Relaxed structures from a DFT study of these cases:
- HfCl4 adsorbed on a full inhibitor layer of butanal (bound by butanal + H* → C4H9O*; 3.0 per nm²) on hydroxylated monoclinic ZrO2(-111), with 4.5 bridging OH per nm²
- the reaction [C4H8O]H* + HfCl4 → [C4H8O]HfCl3* + HCl at a full inhibitor layer of butanal (bound by butanal + H* → C4H9O*; 3.0 per nm²) on hydroxylated monoclinic ZrO2(-111), with 4.5 bridging OH per nm²
- the reaction O-H* + HfCl4 → O-HfCl3* + HCl at a full inhibitor layer of butanal (bound by butanal + H* → C4H9O*; 3.0 per nm²) on hydroxylated monoclinic ZrO2(-111), with 4.5 bridging OH per nm²
- HfCl4 adsorbed on a full inhibitor layer of butanal (bound by butanal + H* → C4H9O*; 3.0 per nm²), less one molecule per cell, on hydroxylated monoclinic ZrO2(-111), with 4.5 bridging OH per nm²
- the reaction O-H* + HfCl4 → O-HfCl3* + HCl at a full inhibitor layer of butanal (bound by butanal + H* → C4H9O*; 3.0 per nm²), less one molecule per cell, on hydroxylated monoclinic ZrO2(-111), with 4.5 bridging OH per nm²
- the reaction [C4H8O]H* + HfCl4 → [C4H8O]HfCl3* + HCl at a full inhibitor layer of butanal (bound by butanal + H* → C4H9O*; 3.0 per nm²), less one molecule per cell, on hydroxylated monoclinic ZrO2(-111), with 4.5 bridging OH per nm²

They can include metastable forms and reference structures, such as a clean host or a free molecule. Learned potentials proposed many of the starting structures, and made any amorphous part.

A slab (C12H36O81Zr36), relaxed in r2SCAN+rVV10 with the first 45 atoms held:
165
Lattice="11.9703 0 0 -4.9808 11.1149 0 0 0 27.5" pbc="T T F"
H 0.136 2.003 6.001
H 6.455 5.707 6.001
H 0.808 9.414 6
H 7.439 2.711 6.131
H 1.79 6.416 6.131
H -3.862 10.115 6.135
O -0.314 2.757 6.399
O 6.005 6.461 6.4
O 0.357 10.167 6.4
O 7.946 3.331 6.665
O 2.297 7.037 6.664
O -3.355 10.739 6.665
O 10.665 0.424 7.316
O 5.014 4.129 7.315
O -0.636 7.834 7.316
O 4.149 0.677 7.63
O 8.146 0.699 7.563
Zr 9.684 2.355 7.648
O -1.501 4.382 7.631
O 2.496 4.404 7.561
Zr 4.033 6.059 7.648
O -3.155 8.109 7.562
O 4.819 8.087 7.63
Zr -1.617 9.764 7.647
Zr 3.741 2.632 8.046
Zr -1.91 6.337 8.046
Zr 4.411 10.042 8.046
Zr 6.226 0.108 8.101
Zr 0.575 3.813 8.1
Zr 6.894 7.518 8.101
O 1.751 2.014 8.175
O 8.07 5.719 8.178
O 2.42 9.424 8.178
Zr 0.501 0.4 8.405
Zr 6.821 4.106 8.405
Zr 1.17 7.811 8.405
O 5.89 2.14 8.743
O 0.24 5.845 8.743
O 6.559 9.55 8.743
O -0.659 2.231 9.026
O 5.661 5.936 9.027
O 0.01 9.641 9.027
O 8.57 3.07 9.241
O 2.919 6.775 9.241
O -2.731 10.48 9.241
O 3.795 3.036 9.984
O -1.843 6.738 9.983
O 4.477 10.442 9.981
O 6.673 0.183 10.305
O 1.038 3.893 10.31
O 7.351 7.6 10.31
O 0.248 0.319 10.54
O 6.564 4.027 10.54
O 0.915 7.726 10.544
Zr -0.087 5.733 10.849
Zr 5.54 2.045 10.866
Zr 6.225 9.442 10.85
O 4.24 0.462 11.023
O -1.404 4.169 11.006
O 4.914 7.876 11.02
Zr -0.263 2.333 11.137
Zr 6.052 6.036 11.16
Zr 0.402 9.745 11.153
Zr 8.62 3.548 11.255
Zr 2.97 7.258 11.265
Zr -2.678 10.962 11.266
O 9.767 1.731 11.449
O -1.551 9.144 11.445
O 4.106 5.447 11.451
Zr 8.421 0.166 11.564
Zr 2.788 3.868 11.602
Zr -2.876 7.574 11.573
O 1.795 1.868 11.894
O 8.137 5.574 11.862
O 2.47 9.286 11.874
O 7.311 1.987 12.047
O 1.658 5.702 12.09
O -3.999 9.407 12.084
O -1.129 6.591 12.442
O 5.191 10.296 12.443
O 4.5 2.888 12.451
O -0.156 2.914 13.142
O 6.167 6.592 13.161
O 0.487 10.251 13.164
O 9.001 3.641 13.445
O 3.324 7.394 13.47
O -2.317 11.072 13.472
O 8.128 0.092 13.681
O 2.462 3.78 13.731
O -3.189 7.475 13.695
Zr 1.561 1.788 14.039
O 6.548 3.924 13.988
Zr 7.874 5.463 13.997
Zr 2.2 9.203 14.025
O 0.216 0.234 14.146
O 0.891 7.625 14.199
Zr 7.713 2.098 14.319
Zr -3.568 9.504 14.33
Zr 4.585 3.339 14.447
Zr 2.084 5.81 14.363
Zr -1.085 7.008 14.38
Zr 5.234 10.757 14.375
O 5.764 1.492 14.624
Zr -1.229 3.595 14.662
O 0.133 5.215 14.735
Zr 5.067 7.331 14.703
Zr -0.577 11.023 14.728
O 4.151 5.353 14.848
O 6.456 8.933 14.772
O -1.522 8.99 14.916
O 9.803 1.634 14.959
O -2.338 5.441 15.14
O 3.982 9.221 15.133
O 3.313 1.774 15.157
O 0.389 2.592 15.739
O 6.717 6.18 15.72
O 1.129 10.054 15.702
O 7.709 2.798 16.229
O -3.416 10.375 16.221
H 0.116 1.826 16.258
O 2.275 6.601 16.284
H 5.851 4.688 16.362
H 7.159 6.635 16.444
H 0.922 9.447 16.42
O 5.578 3.765 16.566
O 4.375 7.348 16.936
H 4.014 8.252 16.876
H 3.325 0.811 16.969
O -1.331 11.007 16.998
H 5.612 1.347 17.238
C 6.764 3.123 17.156
H -2.077 9.158 17.189
C -2.515 10.161 17.217
H 3.691 5.474 17.262
C 3.22 6.463 17.25
H 0.381 7.704 17.37
H 7.869 0.553 17.541
H 8.176 7.874 17.688
H 7.172 3.88 17.842
C 6.256 1.908 17.915
H 2.51 8.916 18.072
H 6.832 9.954 18.053
C 7.368 0.991 18.41
C 0.522 8.136 18.364
H 0.069 9.131 18.395
H 1.627 0.411 18.629
C 2.706 6.828 18.636
C -3.122 10.455 18.577
H 5.637 2.258 18.749
H 8.943 2.445 18.736
C 7.786 8.134 18.678
C 2.005 8.187 18.72
H 6.849 7.592 18.822
C 7.573 9.64 18.794
H 2.013 6.037 18.942
H 6.908 0.16 18.953
H -0.024 7.503 19.068
C 8.395 1.685 19.297
H 3.558 6.788 19.32
H -3.461 7.77 19.412
H -2.382 10.236 19.353
H 9.124 0.972 19.687
H 2.113 8.584 19.733
H 7.16 9.875 19.779
H 7.918 2.174 20.151

A slab (C12Cl3H35HfO81Zr36), relaxed in r2SCAN+rVV10 with the first 45 atoms held:
168
Lattice="11.9703 0 0 -4.9808 11.1149 0 0 0 27.5" pbc="T T F"
H 0.136 2.003 6.001
H 6.455 5.707 6.001
H 0.808 9.414 6
H 7.439 2.711 6.131
H 1.79 6.416 6.131
H -3.862 10.115 6.135
O -0.314 2.757 6.399
O 6.005 6.461 6.4
O 0.357 10.167 6.4
O 7.946 3.331 6.665
O 2.297 7.037 6.664
O -3.355 10.739 6.665
O 10.665 0.424 7.316
O 5.014 4.129 7.315
O -0.636 7.834 7.316
O 4.149 0.677 7.63
O 8.146 0.699 7.563
Zr 9.684 2.355 7.648
O -1.501 4.382 7.631
O 2.496 4.404 7.561
Zr 4.033 6.059 7.648
O -3.155 8.109 7.562
O 4.819 8.087 7.63
Zr -1.617 9.764 7.647
Zr 3.741 2.632 8.046
Zr -1.91 6.337 8.046
Zr 4.411 10.042 8.046
Zr 6.226 0.108 8.101
Zr 0.575 3.813 8.1
Zr 6.894 7.518 8.101
O 1.751 2.014 8.175
O 8.07 5.719 8.178
O 2.42 9.424 8.178
Zr 0.501 0.4 8.405
Zr 6.821 4.106 8.405
Zr 1.17 7.811 8.405
O 5.89 2.14 8.743
O 0.24 5.845 8.743
O 6.559 9.55 8.743
O -0.659 2.231 9.026
O 5.661 5.936 9.027
O 0.01 9.641 9.027
O 8.57 3.07 9.241
O 2.919 6.775 9.241
O -2.731 10.48 9.241
O 3.795 3.041 9.977
O -1.85 6.71 10.001
O 4.475 10.434 9.98
O 6.672 0.172 10.296
O 1.028 3.9 10.335
O 7.356 7.598 10.309
O 0.245 0.324 10.54
O 6.561 4.031 10.539
O 0.919 7.722 10.544
Zr 5.529 2.036 10.862
Zr -0.103 5.753 10.881
Zr 6.235 9.442 10.851
O 4.24 0.453 11.029
O 4.912 7.887 11.027
O -1.396 4.164 11.079
Zr 6.063 6.045 11.149
Zr 0.409 9.741 11.148
Zr -0.278 2.347 11.169
Zr -2.678 10.921 11.241
Zr 8.605 3.55 11.258
Zr 2.974 7.264 11.258
O 9.758 1.74 11.436
O 4.103 5.456 11.442
O -1.545 9.129 11.409
Zr 8.423 0.161 11.556
Zr 2.806 3.883 11.582
Zr -2.858 7.568 11.615
O 1.809 1.85 11.854
O 8.137 5.586 11.858
O 2.476 9.275 11.868
O 7.297 1.972 12.02
O 1.661 5.709 12.126
O -3.999 9.398 12.07
O 4.482 2.879 12.44
O 5.234 10.357 12.443
O -1.077 6.612 12.504
O 6.147 6.591 13.141
O 0.484 10.22 13.156
O -0.126 2.807 13.272
O 8.903 3.625 13.412
O -2.353 11.023 13.438
O 3.315 7.403 13.481
O 8.091 0.059 13.651
O 2.454 3.765 13.712
O -3.2 7.485 13.724
Zr 1.619 1.726 13.908
O 6.485 3.933 13.936
Zr 7.832 5.458 13.977
Zr 2.188 9.208 14.026
Zr 7.672 2.078 14.269
Zr 2.132 5.771 14.333
O 0.94 7.565 14.336
O 0.267 0.285 14.409
Zr -3.58 9.486 14.401
Zr 5.228 10.764 14.384
Zr 4.58 3.337 14.456
Zr -1.093 7.064 14.509
O 5.754 1.485 14.629
Zr -1.385 3.556 14.727
Zr 5.07 7.368 14.683
O 6.415 8.934 14.659
Zr -0.586 11.015 14.727
O 9.737 1.606 14.845
O 4.13 5.365 14.823
O -1.489 9.037 14.833
O 3.316 1.73 15.036
O 0.243 5.106 14.999
O -2.343 5.428 15.001
O 3.971 9.246 15.128
O 6.705 6.233 15.716
O 1.092 10.031 15.719
O 7.738 2.875 16.126
H 5.855 4.717 16.347
H 7.205 6.692 16.401
H 0.829 9.382 16.384
O -3.522 9.775 16.391
O 5.605 3.786 16.536
O -0.84 3.386 16.62
O 2.117 6.03 16.552
O 4.087 7.252 16.738
O -1.567 10.978 16.842
H 3.694 8.127 16.886
H 3.056 0.756 16.994
C 6.826 3.171 17.098
Hf 0.406 4.739 17.153
Cl -0.847 6.985 17.164
H 5.677 1.386 17.254
H 3.874 5.334 17.347
C 3.254 6.231 17.348
C -2.556 9.992 17.33
H 7.968 0.597 17.377
Cl 2.201 3.113 17.416
H -1.944 9.103 17.485
H 7.243 3.939 17.764
C 6.378 1.947 17.878
H 1.445 8.096 18.071
C 7.538 1.04 18.283
H 1.426 0.395 18.446
H 8.456 7.672 18.446
H 6.884 9.615 18.433
H 9.152 2.487 18.464
H 2.962 8.853 18.567
C -3.15 10.508 18.627
H 5.827 2.29 18.759
C 2.918 6.688 18.753
C 2.245 8.059 18.817
H 7.127 0.208 18.864
C 8.632 1.746 19.075
C -4.259 9.596 19.149
H 2.269 5.936 19.21
H 3.844 6.692 19.336
H 9.383 1.035 19.425
C 8.156 8.156 19.379
H -2.348 10.6 19.365
Cl -0.087 4.795 19.5
H 7.354 7.562 19.821
H 8.223 2.251 19.954
H -2.954 8.104 20.052
H 7.33 10.019 20.082
C 1.655 8.343 20.192
H 1.207 9.337 20.232
H 0.883 7.609 20.429
H 2.422 8.289 20.967

A slab (C12H36O81Zr36), relaxed in r2SCAN+rVV10 with the first 45 atoms held:
165
Lattice="11.9703 0 0 -4.9808 11.1149 0 0 0 27.5" pbc="T T F"
H 0.136 2.003 6.001
H 6.455 5.707 6.001
H 0.808 9.414 6
H 7.439 2.711 6.131
H 1.79 6.416 6.131
H -3.862 10.115 6.135
O -0.314 2.757 6.399
O 6.005 6.461 6.4
O 0.357 10.167 6.4
O 7.946 3.331 6.665
O 2.297 7.037 6.664
O -3.355 10.739 6.665
O 10.665 0.424 7.316
O 5.014 4.129 7.315
O -0.636 7.834 7.316
O 4.149 0.677 7.63
O 8.146 0.699 7.563
Zr 9.684 2.355 7.648
O -1.501 4.382 7.631
O 2.496 4.404 7.561
Zr 4.033 6.059 7.648
O -3.155 8.109 7.562
O 4.819 8.087 7.63
Zr -1.617 9.764 7.647
Zr 3.741 2.632 8.046
Zr -1.91 6.337 8.046
Zr 4.411 10.042 8.046
Zr 6.226 0.108 8.101
Zr 0.575 3.813 8.1
Zr 6.894 7.518 8.101
O 1.751 2.014 8.175
O 8.07 5.719 8.178
O 2.42 9.424 8.178
Zr 0.501 0.4 8.405
Zr 6.821 4.106 8.405
Zr 1.17 7.811 8.405
O 5.89 2.14 8.743
O 0.24 5.845 8.743
O 6.559 9.55 8.743
O -0.659 2.231 9.026
O 5.661 5.936 9.027
O 0.01 9.641 9.027
O 8.57 3.07 9.241
O 2.919 6.775 9.241
O -2.731 10.48 9.241
O 3.794 3.024 9.983
O -1.851 6.726 9.986
O 4.471 10.426 9.988
O 6.675 0.18 10.309
O 1.034 3.884 10.31
O 7.348 7.598 10.31
O 0.247 0.314 10.538
O 6.564 4.025 10.541
O 0.917 7.728 10.54
Zr -0.089 5.733 10.847
Zr 5.544 2.039 10.866
Zr 6.225 9.441 10.856
O 4.243 0.459 11.046
O -1.397 4.171 11.044
O 4.914 7.877 11.044
Zr -0.262 2.325 11.137
Zr 0.404 9.743 11.149
Zr 6.053 6.034 11.162
Zr 8.618 3.544 11.257
Zr 2.97 7.251 11.263
Zr -2.681 10.95 11.27
O 9.755 1.731 11.419
O 4.102 5.442 11.439
O -1.556 9.146 11.424
Zr 8.427 0.165 11.574
Zr 2.79 3.859 11.594
Zr -2.876 7.579 11.579
O 1.794 1.851 11.9
O 8.139 5.573 11.868
O 2.474 9.276 11.882
O 7.309 1.983 12.054
O 1.654 5.7 12.077
O -4 9.402 12.086
O 4.504 2.891 12.443
O -1.092 6.651 12.435
O 5.221 10.339 12.458
O -0.204 2.793 13.158
O 6.155 6.569 13.16
O 0.477 10.199 13.168
O 8.987 3.64 13.444
O 3.289 7.38 13.485
O -2.342 11.047 13.507
O 8.117 0.08 13.688
O 2.447 3.754 13.709
O -3.194 7.451 13.7
Zr 1.538 1.767 14.048
O 6.548 3.912 14.008
Zr 7.862 5.455 13.999
Zr 2.196 9.201 14.029
O 0.245 0.205 14.33
Zr 7.706 2.088 14.327
Zr 4.574 3.324 14.439
Zr 2.083 5.756 14.356
Zr -1.077 6.981 14.383
O 0.94 7.601 14.434
Zr -3.565 9.456 14.38
Zr 5.237 10.745 14.405
O 5.749 1.472 14.604
O 0.095 5.175 14.594
Zr -1.248 3.569 14.67
Zr 5.05 7.324 14.701
O 6.427 8.898 14.71
Zr -0.582 11.014 14.727
O 4.171 5.336 14.778
O -1.484 8.974 14.863
O 9.787 1.63 14.952
O 3.972 9.213 15.14
O 3.291 1.773 15.171
O -2.345 5.432 15.156
O 0.441 2.682 15.749
O 6.694 6.202 15.746
O 1.116 10.06 15.74
O 7.671 2.748 16.248
H 0.971 3.359 16.192
H 5.863 4.699 16.332
H 0.829 9.364 16.34
O 2.093 5.773 16.417
H 7.192 6.692 16.409
O -3.474 9.81 16.407
O 5.568 3.782 16.541
O 3.961 7.165 16.767
H 3.057 0.637 16.939
H 3.506 8.015 16.864
O -1.47 10.893 16.895
C 6.727 3.124 17.158
H -1.807 8.941 17.212
H 5.624 1.312 17.258
C 3.101 6.055 17.28
C -2.436 9.84 17.274
H 3.825 5.238 17.359
H 7.155 3.883 17.834
H 0.771 7.291 17.832
H 7.922 0.725 17.867
C 6.177 1.956 17.948
H -3.183 7.319 17.998
H 1.975 8.5 18.274
H 7.155 9.141 18.509
C 7.261 1.14 18.632
C 2.56 6.449 18.645
C 1.513 7.557 18.593
H 5.463 2.343 18.683
C -2.903 10.08 18.698
H -3.356 11.077 18.748
H 1.015 10.526 18.849
C 8.563 7.597 19.032
H 2.103 5.547 19.066
C -3.924 9.03 19.132
H 7.882 1.791 19.259
H 3.39 6.728 19.302
H 7.827 6.886 19.412
H -2.031 10.073 19.361
C 6.656 0.022 19.468
H -2.487 7.463 19.606
C 0.831 7.767 19.937
H 0.084 8.561 19.889
H 2.44 10.485 19.896
H 7.743 9.236 20.162
H 6.056 0.42 20.291
H 0.328 6.852 20.259
H 1.552 8.039 20.711

A slab (C12Cl3H35HfO81Zr36), relaxed in r2SCAN+rVV10 with the first 45 atoms held:
168
Lattice="11.9703 0 0 -4.9808 11.1149 0 0 0 27.5" pbc="T T F"
H 0.136 2.003 6.001
H 6.455 5.707 6.001
H 0.808 9.414 6
H 7.439 2.711 6.131
H 1.79 6.416 6.131
H -3.862 10.115 6.135
O -0.314 2.757 6.399
O 6.005 6.461 6.4
O 0.357 10.167 6.4
O 7.946 3.331 6.665
O 2.297 7.037 6.664
O -3.355 10.739 6.665
O 10.665 0.424 7.316
O 5.014 4.129 7.315
O -0.636 7.834 7.316
O 4.149 0.677 7.63
O 8.146 0.699 7.563
Zr 9.684 2.355 7.648
O -1.501 4.382 7.631
O 2.496 4.404 7.561
Zr 4.033 6.059 7.648
O -3.155 8.109 7.562
O 4.819 8.087 7.63
Zr -1.617 9.764 7.647
Zr 3.741 2.632 8.046
Zr -1.91 6.337 8.046
Zr 4.411 10.042 8.046
Zr 6.226 0.108 8.101
Zr 0.575 3.813 8.1
Zr 6.894 7.518 8.101
O 1.751 2.014 8.175
O 8.07 5.719 8.178
O 2.42 9.424 8.178
Zr 0.501 0.4 8.405
Zr 6.821 4.106 8.405
Zr 1.17 7.811 8.405
O 5.89 2.14 8.743
O 0.24 5.845 8.743
O 6.559 9.55 8.743
O -0.659 2.231 9.026
O 5.661 5.936 9.027
O 0.01 9.641 9.027
O 8.57 3.07 9.241
O 2.919 6.775 9.241
O -2.731 10.48 9.241
O 3.799 3.041 9.986
O -1.845 6.737 9.98
O 4.474 10.422 9.988
O 6.672 0.19 10.309
O 1.037 3.897 10.307
O 7.351 7.602 10.318
O 0.243 0.314 10.532
O 6.556 4.019 10.54
O 0.921 7.729 10.547
Zr -0.076 5.737 10.839
Zr 5.525 2.039 10.867
Zr 6.23 9.441 10.859
O 4.233 0.452 11
O -1.399 4.172 11.006
O 4.918 7.881 11.044
Zr -0.287 2.338 11.114
Zr 8.613 3.575 11.249
Zr 6.064 6.029 11.189
Zr 0.401 9.746 11.161
Zr 2.975 7.259 11.276
Zr -2.676 10.944 11.257
O 9.742 1.746 11.41
O -1.545 9.143 11.447
O 4.111 5.433 11.464
Zr 8.428 0.168 11.561
Zr 2.793 3.87 11.597
Zr -2.886 7.558 11.588
O 1.757 1.873 11.859
O 8.135 5.574 11.872
O 2.474 9.292 11.882
O 7.3 1.987 12.058
O 1.665 5.694 12.096
O -3.987 9.414 12.095
O -1.125 6.569 12.418
O 4.428 2.793 12.472
O 5.249 10.393 12.451
O -0.225 2.807 13.171
O 6.156 6.579 13.168
O 0.522 10.329 13.169
O 8.992 3.631 13.407
O 2.657 0.033 13.49
O 3.349 7.413 13.455
O 8.125 0.113 13.67
O 2.483 3.773 13.748
O -3.204 7.427 13.688
O 6.438 3.947 13.761
Zr 1.515 1.809 13.954
Zr 2.201 9.208 14.033
Zr 7.841 5.431 14.077
O 0.905 7.614 14.104
Zr 7.664 2.112 14.219
Zr -1.061 6.984 14.335
Zr 4.612 3.4 14.446
Zr 2.098 5.839 14.382
Zr -3.548 9.446 14.384
Zr 5.252 10.78 14.401
O 0.308 0.228 14.467
O -1.424 9.008 14.608
O 6.414 8.95 14.607
O 5.739 1.567 14.743
Zr -1.305 3.563 14.702
Zr 5.076 7.379 14.703
Zr -0.606 10.97 14.744
O 0.177 5.186 14.769
O 4.165 5.37 14.895
O 9.741 1.661 14.976
O -2.277 5.427 15.078
O 3.984 9.292 15.119
O 3.177 1.787 15.395
O 0.52 2.63 15.739
O 6.775 6.348 15.718
O 1.078 10.04 15.705
O 7.892 3.512 15.818
H 0.911 3.449 16.098
O 2.359 6.875 16.178
H 7.292 6.974 16.253
O -3.475 8.875 16.361
O 5.681 3.847 16.527
H 5.617 4.817 16.462
H 1.07 9.507 16.509
O -2.045 10.656 16.553
H -1.479 8.711 16.766
C 7.081 3.598 16.928
H 4.175 8.458 16.905
O 4.455 7.527 16.95
C -2.367 9.296 17.05
Hf 2.278 1.426 17.217
H 6.801 1.494 17.19
C 3.236 6.738 17.226
H 3.636 5.728 17.31
H -1.999 6.536 17.415
H 9.242 2.016 17.545
H 7.365 4.482 17.514
C 7.127 2.356 17.787
Cl 2.176 3.803 17.812
H 0.957 8.309 17.868
Cl 0.19 0.629 18.026
H 2.446 9.26 17.974
C 8.521 2.121 18.361
C -1.934 6.687 18.496
C 2.633 7.181 18.548
C 1.851 8.487 18.48
H 6.397 2.467 18.593
H 8.068 7.558 18.624
C -2.513 9.197 18.554
H -0.895 6.923 18.746
H 3.344 11.107 18.675
H 8.825 3.004 18.935
H 1.97 6.381 18.888
H -3.269 9.892 18.917
Cl 3.847 1.21 18.968
H -2.169 5.726 18.958
C -2.89 7.775 18.979
H -1.556 9.48 19.004
C 8.575 0.888 19.25
H 3.441 7.256 19.282
H 9.57 0.745 19.672
C 1.431 9.001 19.849
H 0.857 9.926 19.769
H 7.858 0.959 20.071
H -2.937 7.755 20.071
H 0.813 8.263 20.367
H 2.303 9.201 20.474
